Relaxed structures: P63/mmc Ru(10-10) on P63mc BeO(10-10)

1 cell of Ru(10-10) on 1 of BeO(10-10), with [1-210] along [1-210]; the film is strained by +2.3% and −0.4% in the plane and −0.3% along its normal. The learned potential PET-MAD placed the film on the substrate, for up to three pairs of terminations. DFT then relaxed up to 6 Å on each side of the interface, with the rest of the substrate held and the rest of the film rigid, and the same atoms of each slab alone.

The slab of P63mc BeO(10-10) alone (14 Be and 14 O atoms), relaxed in r2SCAN+rVV10:
28
Lattice="2.6887 0 0 0 4.3662 0 0 0 28" pbc="T T F"
O 2.688 2.743 6.678
Be 2.687 4.226 6.901
Be 1.344 2.197 7.312
O 1.342 0.538 7.378
O 1.343 2.722 8.97
Be 1.344 4.351 9.001
O 0 0.537 9.729
Be 2.688 2.193 9.722
Be 0 0 11.283
O 0 2.716 11.283
O 1.344 0.533 12.059
Be 1.344 2.183 12.059
Be 1.344 0 13.612
O 1.344 2.716 13.612
O 0 0.533 14.388
Be 0 2.183 14.388
Be 0 0 15.94
O 0 2.716 15.94
O 1.344 0.533 16.716
Be 1.344 2.183 16.716
Be 1.344 0.012 18.283
O 1.344 2.719 18.275
O 0 0.539 19.034
Be 0 2.169 19.007
O 0 2.718 20.635
Be 0 0.012 20.704
Be 1.344 2.041 21.115
O 1.344 0.56 21.331
